Relaxed structures: I4/mmm In(101) on Pm-3m ScRh3(100)

5 cells of In(101) on 3 of ScRh3(100), with [1-3-1] along [011]; the film is strained by −0.6% and −4.1% in the plane and +4.0% along its normal. The learned potential PET-MAD placed the film on the substrate, for up to three pairs of terminations. DFT then relaxed up to 6 Å on each side of the interface, with the rest of the substrate held and the rest of the film rigid, and the same atoms of each slab alone.

The interface (In25Rh27Sc9), relaxed in r2SCAN+rVV10:
61
Lattice="3.8909 3.8909 0 -7.7817 3.8909 0 0 0 36" pbc="T T F"
Sc -7.779 3.891 6.544
Sc -3.888 3.891 6.544
Sc 0.003 3.891 6.544
Rh -1.944 1.946 6.57
Rh -5.835 5.836 6.57
Rh -1.944 5.836 6.57
Rh -3.891 1.946 8.454
Rh 0 1.946 8.454
Rh -5.836 3.89 8.453
Rh -1.945 3.89 8.453
Rh 1.946 3.89 8.453
Rh -3.891 5.837 8.454
Sc -0.002 0.003 10.398
Rh -1.946 1.947 10.381
Rh 1.945 1.947 10.381
Sc -3.893 3.894 10.398
Sc -0.002 3.894 10.398
Rh -1.946 5.838 10.381
Rh 0.001 1.946 12.323
Rh -3.893 1.956 12.33
Rh -5.827 3.888 12.332
Rh -1.955 3.896 12.331
Rh 1.945 3.891 12.326
Rh -3.888 5.83 12.33
Sc -0.02 3.914 14.212
Sc -3.87 7.763 14.215
Rh -1.943 1.947 14.274
Rh 1.944 1.947 14.276
Sc -3.889 3.895 14.281
Rh -1.945 5.839 14.312
Rh 0.002 1.947 16.115
Rh 1.946 3.894 16.115
Rh -5.853 3.909 16.21
Rh -1.923 3.875 16.207
Rh 0.021 5.815 16.202
Rh -3.91 5.862 16.207
In -0.223 0.225 18.124
In 0.245 3.648 18.134
In -1.936 5.83 18.139
In -2.636 2.636 18.439
In -5.092 5.098 18.452
In -0.439 0.344 21.128
In 0.359 3.441 21.14
In -1.992 5.781 21.112
In -2.757 2.67 21.327
In -5.109 5.005 21.334
In 1.056 1.611 23.973
In -4.391 3.167 23.973
In -1.279 3.946 23.973
In 1.834 4.724 23.973
In -3.613 6.28 23.973
In -0.739 2.114 26.736
In 2.373 2.892 26.736
In -6.186 3.67 26.736
In -3.074 4.448 26.736
In 0.039 5.226 26.736
In -0.196 0.3 29.509
In -2.531 2.634 29.509
In 0.582 3.412 29.509
In -4.865 4.969 29.509
In -1.753 5.747 29.509

The strained slab of I4/mmm In(101) alone (In25), relaxed in r2SCAN+rVV10:
25
Lattice="3.8909 3.8909 0 -7.7817 3.8909 0 0 0 25.6" pbc="T T F"
In -1.014 2.268 7.292
In 2.099 3.047 7.296
In -6.462 3.825 7.297
In -3.35 4.602 7.29
In -0.237 5.38 7.288
In -0.482 0.496 10.027
In -2.817 2.829 10.022
In 0.296 3.608 10.025
In -5.15 5.163 10.027
In -2.038 5.94 10.025
In 0.8 1.746 12.796
In -4.647 3.302 12.796
In -1.534 4.08 12.796
In 1.578 4.858 12.796
In -3.869 6.415 12.796
In -0.995 2.248 15.558
In 2.118 3.026 15.558
In -6.442 3.805 15.558
In -3.329 4.583 15.558
In -0.217 5.361 15.558
In -0.452 0.434 18.332
In -2.787 2.769 18.332
In 0.326 3.547 18.332
In -5.121 5.103 18.332
In -2.008 5.881 18.332

The interface (In25Rh27Sc9), relaxed in r2SCAN+rVV10:
61
Lattice="3.8909 3.8909 0 -7.7817 3.8909 0 0 0 36" pbc="T T F"
Rh -3.889 1.945 6.544
Rh 0.002 1.945 6.544
Rh -5.834 3.884 6.545
Rh -1.943 3.884 6.545
Rh 1.948 3.884 6.545
Rh -3.889 5.836 6.544
Sc 0.002 0.002 8.396
Rh -1.944 1.944 8.371
Sc -3.889 3.893 8.396
Sc 0.002 3.893 8.396
Rh -5.835 5.835 8.371
Rh -1.945 5.835 8.371
Rh -3.889 1.944 10.317
Rh 0.001 1.944 10.317
Rh -5.836 3.887 10.317
Rh -1.945 3.887 10.317
Rh 1.946 3.887 10.317
Rh -3.889 5.835 10.317
Rh -1.94 1.944 12.247
Rh -5.831 5.835 12.246
Rh -1.943 5.835 12.246
Sc -7.779 3.89 12.263
Sc -3.888 3.888 12.261
Sc 0.008 3.891 12.263
Rh -3.883 1.951 14.201
Rh 0.006 1.953 14.2
Rh -5.845 3.886 14.202
Rh -1.931 3.884 14.197
Rh 1.965 3.896 14.213
Rh -3.886 5.82 14.197
Sc -3.894 3.855 15.997
Sc 3.876 3.875 16.009
Sc 0.059 3.951 15.989
Rh -5.848 5.806 16.211
Rh -1.975 5.814 16.206
Rh -1.867 2.003 16.274
In 0.241 1.884 18.392
In -1.945 4.033 18.366
In -5.489 3.296 18.486
In -4.362 6.071 18.471
In 1.182 4.874 18.627
In -3.68 4.333 21.027
In 1.779 2.84 21.118
In -6.86 3.612 21.14
In -0.608 5.185 21.128
In -1.293 2.079 21.151
In -1.462 1.971 24.176
In 1.65 2.749 24.176
In -6.909 3.528 24.176
In -3.797 4.306 24.176
In -0.684 5.084 24.176
In -3.257 2.474 26.938
In -0.145 3.252 26.938
In 2.968 4.03 26.938
In -5.592 4.808 26.938
In -2.479 5.586 26.938
In 0.398 1.438 29.711
In -5.049 2.994 29.711
In -1.936 3.772 29.711
In 1.176 4.551 29.711
In -4.271 6.107 29.711
